Relaxed structures: Cmcm Hf3AlN(021) on P-6m2 TaN(10-10)

2 cells of Hf3AlN(021) on 8 of TaN(10-10), with [100] along [2-423]; the film is strained by −0.2% and −2.1% in the plane and +0.9% along its normal. The learned potential PET-MAD placed the film on the substrate, for up to three pairs of terminations. DFT then relaxed up to 6 Å on each side of the interface, with the rest of the substrate held and the rest of the film rigid, and the same atoms of each slab alone.

The interface (12 Al, 36 Hf, 52 N and 40 Ta atoms), relaxed in r2SCAN+rVV10:
140
Lattice="2.8808 5.861 0 -8.6423 5.861 0 0 0 40.32" pbc="T T F"
Ta 0.001 0.002 7.265
Ta -2.88 2.932 7.265
Ta 0.001 2.932 7.265
Ta -5.761 5.863 7.265
Ta -2.88 5.863 7.265
Ta 0.001 5.863 7.265
Ta -5.761 8.793 7.265
Ta -2.88 8.793 7.265
N -1.442 1.467 8.1
N -4.322 4.397 8.1
N -1.442 4.397 8.1
N 1.439 4.397 8.1
N -7.203 7.328 8.1
N -4.322 7.328 8.1
N -1.442 7.328 8.1
N -4.322 10.258 8.1
Ta 0.002 1.466 9.783
Ta -5.76 4.396 9.783
Ta -2.879 4.396 9.783
Ta 0.002 4.396 9.783
Ta -5.76 7.327 9.783
Ta -2.879 7.327 9.783
Ta 0.002 7.327 9.783
Ta -5.76 10.257 9.783
N -1.443 2.929 10.634
N 1.438 2.929 10.634
N -7.205 5.86 10.634
N -4.324 5.86 10.634
N -1.443 5.86 10.634
N 1.438 5.86 10.634
N -4.324 8.79 10.634
N -1.443 8.79 10.634
Ta 0 0 12.317
Ta -2.881 2.93 12.317
Ta 0 2.931 12.317
Ta -5.761 5.861 12.317
Ta -2.881 5.861 12.317
Ta 0 5.861 12.317
Ta -5.761 8.791 12.317
Ta -2.881 8.791 12.317
N -1.44 1.465 13.163
N -4.321 4.396 13.163
N -1.44 4.396 13.163
N 1.44 4.396 13.163
N -7.202 7.326 13.163
N -4.321 7.326 13.163
N -1.44 7.326 13.163
N -4.321 10.257 13.163
Ta -0.001 1.465 14.857
Ta -5.755 4.399 14.859
Ta -2.876 4.395 14.865
Ta -0.002 4.395 14.86
Ta -5.758 7.328 14.857
Ta -2.874 7.328 14.866
Ta 0.001 7.322 14.865
Ta -5.76 10.256 14.853
N -4.303 2.924 15.719
N -1.449 2.92 15.705
N 1.436 2.922 15.697
N -7.198 5.874 15.687
N -4.304 5.873 15.706
N -1.438 5.865 15.713
N 1.434 5.863 15.697
N -4.313 8.787 15.689
Ta -2.878 2.917 17.422
Ta -0.003 2.918 17.418
Ta 0.009 5.82 17.42
Ta -5.74 5.857 17.401
Ta -2.87 5.874 17.419
Ta 2.877 5.852 17.4
Ta -5.765 8.824 17.392
Ta -2.864 8.825 17.422
N 1.41 4.377 18.047
N -4.313 10.268 17.96
N -4.259 4.418 18.085
N -1.488 4.365 18.066
N -1.399 1.46 18.192
N -7.212 7.326 18.262
N -1.437 7.296 18.305
N -4.283 7.372 18.263
Al -1.47 4.067 19.952
Al -0.199 6.784 20.003
Hf -5.741 7.377 19.968
Hf -4.314 10.381 19.973
Hf -0.208 1.349 20.159
Hf 1.317 4.304 20.155
Hf -4.281 4.714 20.173
Hf -2.756 7.649 20.18
N -7.245 8.235 21.35
N -5.811 11.114 21.452
Hf -2.991 2.639 22.201
Hf -1.586 5.585 22.279
Al -4.214 6.668 22.435
Hf -7.024 6.259 22.471
Hf -5.575 9.166 22.481
Al -2.762 9.608 22.459
Hf -0.013 2.994 22.917
Hf 1.441 5.967 22.951
N -1.928 3.894 23.708
N -0.489 6.843 23.709
Hf -3.845 4.771 24.494
Hf -2.42 7.696 24.49
Al 0.339 1.032 24.928
Al 1.779 3.956 24.919
Hf -5.514 7.372 25.088
Hf -4.073 10.303 25.088
Hf -2.239 2.217 25.163
Hf -0.798 5.147 25.163
N -5.253 5.441 26.128
N -3.813 8.372 26.128
Hf 0.377 2.8 27.092
Hf 1.817 5.73 27.092
Hf -4.99 3.51 27.164
Hf -3.55 6.441 27.164
Al -2.202 4.004 27.358
Al -0.761 6.935 27.358
Hf -6.669 6.106 27.743
Hf -5.229 9.036 27.743
N 0.082 1.121 28.545
N 1.522 4.051 28.545
Hf -1.825 2.016 29.272
Hf -0.385 4.947 29.272
Al -4.859 7.075 29.727
Al -3.419 10.005 29.727
Hf -3.508 4.621 29.901
Hf -2.068 7.551 29.901
Hf -7.461 8.254 29.988
Hf -6.02 11.184 29.988
N -3.196 2.66 30.866
N -1.756 5.591 30.866
Hf -1.485 3.649 31.886
Hf -0.045 6.579 31.886
Hf -6.143 5.911 32.099
Hf -4.702 8.841 32.099
Al -0.157 1.191 32.288
Al 1.283 4.122 32.288
Hf -4.508 3.296 32.582
Hf -3.068 6.227 32.582
N -4.814 7.081 33.09
N -3.374 10.011 33.09

The strained slab of Cmcm Hf3AlN(021) alone (12 Al, 36 Hf and 12 N atoms), relaxed in r2SCAN+rVV10:
60
Lattice="2.8808 5.861 0 -8.6423 5.861 0 0 0 26.88" pbc="T T F"
Hf -5.737 7.487 6.786
Hf -4.297 10.416 6.786
Al -1.496 3.757 7.021
Al -0.056 6.688 7.021
Hf -0.154 1.297 7.334
Hf 1.286 4.228 7.334
Hf -4.213 4.932 7.38
Hf -2.772 7.863 7.38
N -7.121 8.158 8.357
N -5.681 11.089 8.357
Hf -3.011 2.628 9.226
Hf -1.571 5.558 9.226
Hf -6.91 6.245 9.442
Hf -5.47 9.175 9.442
Al -5.591 3.801 9.516
Al -4.151 6.731 9.516
Hf 0.052 2.991 9.932
Hf 1.492 5.921 9.932
N -1.864 3.879 10.692
N -0.424 6.809 10.692
Hf -3.79 4.769 11.483
Hf -2.349 7.699 11.483
Al 0.395 1.019 11.911
Al 1.835 3.95 11.911
Hf -5.459 7.369 12.082
Hf -4.019 10.299 12.082
Hf -2.184 2.213 12.157
Hf -0.744 5.144 12.157
N -5.199 5.438 13.122
N -3.759 8.368 13.122
Hf 0.431 2.796 14.086
Hf 1.871 5.726 14.086
Hf -4.936 3.507 14.158
Hf -3.495 6.437 14.158
Al -2.147 4.001 14.352
Al -0.707 6.931 14.352
Hf -6.615 6.102 14.737
Hf -5.175 9.033 14.737
N 0.136 1.117 15.539
N 1.577 4.048 15.539
Hf -1.77 2.012 16.266
Hf -0.33 4.943 16.266
Al -4.805 7.071 16.721
Al -3.365 10.002 16.721
Hf -3.454 4.617 16.895
Hf -2.013 7.547 16.895
Hf -7.406 8.25 16.982
Hf -5.966 11.18 16.982
N -3.142 2.657 17.86
N -1.702 5.587 17.86
Hf -1.431 3.645 18.88
Hf 0.01 6.576 18.88
Hf -6.088 5.907 19.093
Hf -4.648 8.838 19.093
Al -0.102 1.188 19.282
Al 1.338 4.118 19.282
Hf -4.454 3.292 19.576
Hf -3.013 6.223 19.576
N -4.76 7.077 20.083
N -3.32 10.007 20.083

The interface (12 Al, 36 Hf, 52 N and 40 Ta atoms), relaxed in r2SCAN+rVV10:
140
Lattice="2.8808 5.861 0 -8.6423 5.861 0 0 0 38.4" pbc="T T F"
Ta 0.001 0.002 6.579
Ta -2.88 2.932 6.579
Ta 0.001 2.932 6.579
Ta -5.761 5.863 6.579
Ta -2.88 5.863 6.579
Ta 0.001 5.863 6.579
Ta -5.761 8.793 6.579
Ta -2.88 8.793 6.579
N -1.442 1.467 7.413
N -4.322 4.397 7.413
N -1.442 4.397 7.413
N 1.439 4.397 7.413
N -7.203 7.328 7.413
N -4.322 7.328 7.413
N -1.442 7.328 7.413
N -4.322 10.258 7.413
Ta 0.002 1.466 9.097
Ta -5.76 4.396 9.097
Ta -2.879 4.396 9.097
Ta 0.002 4.396 9.097
Ta -5.76 7.327 9.097
Ta -2.879 7.327 9.097
Ta 0.002 7.327 9.097
Ta -5.76 10.257 9.097
N -1.443 2.929 9.948
N 1.438 2.929 9.948
N -7.205 5.86 9.948
N -4.324 5.86 9.948
N -1.443 5.86 9.948
N 1.438 5.86 9.948
N -4.324 8.79 9.948
N -1.443 8.79 9.948
Ta 0 0 11.631
Ta -2.881 2.93 11.631
Ta 0 2.931 11.631
Ta -5.761 5.861 11.631
Ta -2.881 5.861 11.631
Ta 0 5.861 11.631
Ta -5.761 8.791 11.631
Ta -2.881 8.791 11.631
N -1.44 1.465 12.477
N -4.321 4.396 12.477
N -1.44 4.396 12.477
N 1.44 4.396 12.477
N -7.202 7.326 12.477
N -4.321 7.326 12.477
N -1.44 7.326 12.477
N -4.321 10.257 12.477
Ta 0 1.46 14.165
Ta -5.761 4.39 14.188
Ta -2.884 4.392 14.173
Ta -0.001 4.395 14.162
Ta -5.759 7.323 14.184
Ta -2.881 7.334 14.186
Ta -0.004 7.332 14.171
Ta -5.759 10.248 14.176
N -1.445 2.923 15.001
N -7.197 5.863 15.017
N -4.325 5.868 15.018
N -1.437 5.868 15
N 1.431 5.863 15.001
N -7.2 8.776 15.015
N -4.315 8.783 15.044
N -1.444 8.787 15.033
Ta -0.003 2.924 16.681
Ta -2.878 5.857 16.707
Ta 0.007 5.879 16.705
Ta -5.773 11.692 16.711
Ta -2.882 2.93 16.756
Ta -5.765 5.852 16.756
Ta -5.766 8.785 16.765
Ta -2.896 8.802 16.828
N -4.274 4.424 17.333
N -1.395 4.396 17.316
N 1.392 4.386 17.328
N -1.441 7.277 17.424
N -4.357 10.294 17.381
N -1.396 1.471 17.468
N -7.223 7.329 17.623
N -4.387 7.287 17.57
N -2.888 9.039 19.057
Al -1.352 4.521 19.208
Hf -0.21 1.272 19.331
Hf 1.403 4.101 19.382
Hf -4.192 4.566 19.436
Hf -2.265 7.231 19.439
Hf -4.361 10.382 19.497
Hf -5.709 7.311 19.564
Al -2.646 2.353 19.803
N 1.137 2.364 20.707
N -3.978 6.502 20.66
N 2.46 5.37 20.753
Hf -0.791 3.24 21.64
Hf 0.503 6.125 21.562
Al -5.376 5.37 21.839
Al -3.924 8.229 21.78
Hf -7.857 6.542 22.13
Hf -2.561 5.785 22.191
Hf -6.387 9.464 22.175
Hf -3.968 2.865 22.258
N -2.249 3.852 23.232
N -0.82 6.787 23.233
Hf -1.973 1.929 24.242
Hf -0.533 4.859 24.242
Hf -5.248 7.079 24.17
Hf -3.808 10.009 24.17
Al 0.815 2.423 24.436
Al 2.256 5.353 24.436
Hf -3.652 4.524 24.822
Hf -2.212 7.455 24.822
N -5.557 5.416 25.611
N -4.117 8.347 25.611
Hf -7.458 6.311 26.398
Hf -6.018 9.241 26.398
Al -3.281 2.551 26.781
Al -1.841 5.482 26.781
Hf -0.49 3.045 26.975
Hf 0.95 5.976 26.975
Hf -4.408 6.673 27.038
Hf -2.968 9.604 27.038
N -0.23 1.114 28.006
N 1.21 4.044 28.006
Hf -3.25 4.34 28.966
Hf -1.81 7.27 28.966
Hf -7.182 7.984 29.106
Hf -5.741 10.914 29.106
Al -5.849 5.551 29.178
Al -4.408 8.481 29.178
Hf -1.656 1.786 29.595
Hf -0.216 4.717 29.595
N -3.54 2.663 30.383
N -2.1 5.594 30.383
Hf -4.02 6.494 31.156
Hf -2.58 9.425 31.156
Al 0.11 2.76 31.703
Al 1.551 5.69 31.703
Hf -7.122 6.137 31.709
Hf -5.681 9.067 31.709
Hf -2.487 3.968 31.832
Hf -1.047 6.898 31.832

The strained slab of Cmcm Hf3AlN(021) alone (12 Al, 36 Hf and 12 N atoms), relaxed in r2SCAN+rVV10:
60
Lattice="2.8808 5.861 0 -8.6423 5.861 0 0 0 26.88" pbc="T T F"
N -4.192 6.552 6.905
N -2.751 9.483 6.905
Hf -3.982 4.628 7.476
Hf -2.542 7.558 7.476
Hf 0.005 0.975 7.613
Hf 1.446 3.905 7.613
Al -2.551 2.136 7.732
Al -1.109 5.068 7.732
Hf -5.65 7.226 8.124
Hf -4.21 10.157 8.125
N 1.06 2.275 9.002
N 2.501 5.205 9.003
Hf -0.821 3.149 9.817
Hf 0.62 6.079 9.817
Al -5.279 5.253 10.137
Al -3.838 8.183 10.137
Hf -3.912 2.807 10.341
Hf -2.472 5.737 10.341
Hf -7.869 6.452 10.435
Hf -6.428 9.382 10.435
N -2.237 3.818 11.393
N -0.797 6.748 11.393
Hf -1.966 1.883 12.427
Hf -0.526 4.813 12.427
Hf -5.241 7.033 12.355
Hf -3.801 9.963 12.355
Al 0.822 2.377 12.621
Al 2.263 5.307 12.621
Hf -3.645 4.478 13.007
Hf -2.205 7.409 13.007
N -5.55 5.37 13.796
N -4.11 8.301 13.796
Hf -7.452 6.265 14.583
Hf -6.011 9.195 14.583
Al -3.274 2.506 14.966
Al -1.834 5.436 14.966
Hf -0.483 2.999 15.161
Hf 0.957 5.93 15.161
Hf -4.401 6.628 15.224
Hf -2.961 9.558 15.224
N -0.223 1.068 16.192
N 1.217 3.998 16.192
Hf -3.243 4.294 17.151
Hf -1.803 7.224 17.151
Hf -7.175 7.938 17.291
Hf -5.735 10.868 17.291
Al -5.842 5.505 17.364
Al -4.401 8.435 17.364
Hf -1.65 1.74 17.781
Hf -0.209 4.671 17.781
N -3.533 2.617 18.568
N -2.093 5.548 18.568
Hf -4.013 6.448 19.341
Hf -2.573 9.379 19.341
Al 0.117 2.714 19.888
Al 1.558 5.644 19.888
Hf -7.115 6.091 19.895
Hf -5.674 9.021 19.895
Hf -2.48 3.922 20.017
Hf -1.04 6.852 20.017

The interface (12 Al, 36 Hf, 52 N and 40 Ta atoms), relaxed in r2SCAN+rVV10:
140
Lattice="2.8808 5.861 0 -8.6423 5.861 0 0 0 38.4" pbc="T T F"
Ta 0.001 0.002 6.52
Ta -2.88 2.932 6.52
Ta 0.001 2.932 6.52
Ta -5.761 5.863 6.52
Ta -2.88 5.863 6.52
Ta 0.001 5.863 6.52
Ta -5.761 8.793 6.52
Ta -2.88 8.793 6.52
N -1.442 1.467 7.354
N -4.322 4.397 7.354
N -1.442 4.397 7.354
N 1.439 4.397 7.354
N -7.203 7.328 7.354
N -4.322 7.328 7.354
N -1.442 7.328 7.354
N -4.322 10.258 7.354
Ta 0.002 1.466 9.038
Ta -5.76 4.396 9.038
Ta -2.879 4.396 9.038
Ta 0.002 4.396 9.038
Ta -5.76 7.327 9.038
Ta -2.879 7.327 9.038
Ta 0.002 7.327 9.038
Ta -5.76 10.257 9.038
N -1.443 2.929 9.889
N 1.438 2.929 9.889
N -7.205 5.86 9.889
N -4.324 5.86 9.889
N -1.443 5.86 9.889
N 1.438 5.86 9.889
N -4.324 8.79 9.889
N -1.443 8.79 9.889
Ta 0 0 11.572
Ta -2.881 2.93 11.572
Ta 0 2.931 11.572
Ta -5.761 5.861 11.572
Ta -2.881 5.861 11.572
Ta 0 5.861 11.572
Ta -5.761 8.791 11.572
Ta -2.881 8.791 11.572
N -1.44 1.465 12.418
N -4.321 4.396 12.418
N -1.44 4.396 12.418
N 1.44 4.396 12.418
N -7.202 7.326 12.418
N -4.321 7.326 12.418
N -1.44 7.326 12.418
N -4.321 10.257 12.418
Ta 0.001 1.469 14.094
Ta -5.757 4.396 14.123
Ta -2.885 4.388 14.127
Ta -0.002 4.4 14.105
Ta -5.758 7.321 14.128
Ta -2.881 7.319 14.119
Ta -0.003 7.328 14.128
Ta -5.757 10.251 14.104
N 1.442 2.935 14.916
N -7.184 5.865 14.934
N 1.436 5.877 14.936
N -1.455 2.924 14.965
N -4.322 5.858 14.989
N -1.446 5.859 14.971
N -4.314 8.778 14.965
N -1.439 8.778 14.978
Ta -0.016 2.965 16.621
Ta -2.866 8.798 16.642
Ta -5.752 11.712 16.596
Ta -2.872 2.913 16.744
Ta -2.876 5.803 16.662
Ta -0.008 5.851 16.694
Ta -5.743 8.805 16.73
Ta -5.763 5.916 16.77
N 1.43 4.42 17.188
N -7.32 7.391 17.222
N -4.232 10.261 17.257
N -4.354 4.362 17.419
N -1.46 4.385 17.395
N -4.155 7.287 17.468
N -1.431 7.29 17.545
N -1.41 1.443 17.567
N -5.636 9.033 18.847
N -6.295 6.246 19.001
Al -2.732 7.079 19.127
Hf 0.393 1.405 19.198
Hf 1.601 4.523 19.223
Al -4.095 3.879 19.294
Hf -1.353 4.259 19.54
Hf 0.105 7.177 19.538
Hf -4.026 10.317 19.484
Hf -5.275 7.545 20.041
N -1.137 2.293 20.695
N 0.256 5.175 20.841
Hf -2.548 8.361 21.603
Hf -3.937 5.417 21.692
Hf 0.578 3.18 21.81
Hf 1.975 6.167 21.8
Al -5.242 9.612 22.046
Al -6.788 6.526 22.069
Hf -2.484 2.873 22.375
Hf -1.026 5.835 22.415
N -4.403 3.781 23.157
N -2.951 6.714 23.17
Hf -6.303 4.65 23.96
Hf -4.862 7.581 23.96
Al -0.685 3.822 24.342
Al 0.755 6.752 24.342
Hf 0.666 1.385 24.537
Hf 2.106 4.316 24.537
Hf -3.261 5.021 24.612
Hf -1.821 7.952 24.612
N -7.716 5.315 25.577
N -6.276 8.245 25.577
Hf -2.086 2.673 26.541
Hf -0.646 5.604 26.541
Hf -6.013 6.315 26.613
Hf -4.572 9.245 26.613
Al -4.665 3.878 26.807
Al -3.224 6.809 26.807
Hf 0.961 3.05 27.212
Hf 2.402 5.981 27.212
N -0.953 3.935 27.997
N 0.487 6.865 27.997
Hf -2.856 4.824 28.783
Hf -1.415 7.754 28.783
Al -7.306 6.939 29.16
Al -5.865 9.87 29.16
Hf -5.971 4.493 29.264
Hf -4.53 7.424 29.264
Hf -1.261 2.262 29.453
Hf 0.18 5.193 29.453
N -4.32 5.514 30.319
N -2.88 8.444 30.319
Hf 1.392 2.875 31.324
Hf 2.833 5.805 31.324
Hf -4.089 3.592 31.417
Hf -2.649 6.522 31.417
Al -1.276 4.051 31.73
Al 0.165 6.981 31.73
Hf -5.707 6.183 31.908
Hf -4.267 9.114 31.908

The strained slab of Cmcm Hf3AlN(021) alone (12 Al, 36 Hf and 12 N atoms), relaxed in r2SCAN+rVV10:
60
Lattice="2.8808 5.861 0 -8.6423 5.861 0 0 0 26.88" pbc="T T F"
N -6.678 6.588 6.83
N -5.238 9.518 6.83
Hf 0.209 1.568 7.335
Hf 1.65 4.499 7.335
Al -4.096 3.643 7.61
Al -2.656 6.574 7.609
Hf -6.778 4.821 7.823
Hf -5.338 7.751 7.823
Hf -1.365 4.14 8.009
Hf 0.075 7.071 8.009
N -1.101 2.2 8.997
N 0.339 5.13 8.997
Hf -4.049 5.4 9.854
Hf -2.608 8.33 9.853
Hf 0.645 3.173 9.998
Hf 2.086 6.103 9.998
Al -6.659 6.591 10.169
Al -5.219 9.521 10.169
Hf -2.484 2.853 10.604
Hf -1.044 5.783 10.604
N -4.407 3.751 11.326
N -2.967 6.682 11.326
Hf -6.293 4.627 12.136
Hf -4.852 7.557 12.136
Al -0.675 3.798 12.519
Al 0.765 6.729 12.519
Hf -7.967 7.222 12.714
Hf -6.526 10.153 12.714
Hf -3.251 4.997 12.789
Hf -1.811 7.928 12.789
N -7.706 5.291 13.754
N -6.266 8.222 13.754
Hf -2.076 2.65 14.718
Hf -0.636 5.58 14.718
Hf -6.003 6.291 14.79
Hf -4.562 9.222 14.79
Al -4.655 3.854 14.984
Al -3.214 6.785 14.984
Hf 0.971 3.026 15.388
Hf 2.412 5.957 15.388
N -0.943 3.911 16.174
N 0.497 6.842 16.174
Hf -2.846 4.8 16.959
Hf -1.405 7.73 16.959
Al -7.296 6.916 17.337
Al -5.855 9.846 17.337
Hf -5.96 4.47 17.44
Hf -4.52 7.4 17.44
Hf -1.251 2.239 17.629
Hf 0.19 5.169 17.629
N -4.31 5.49 18.496
N -2.869 8.42 18.496
Hf 1.402 2.851 19.501
Hf 2.843 5.782 19.501
Hf -4.079 3.568 19.594
Hf -2.639 6.499 19.594
Al -1.266 4.027 19.906
Al 0.175 6.958 19.906
Hf -5.697 6.159 20.084
Hf -4.257 9.09 20.084
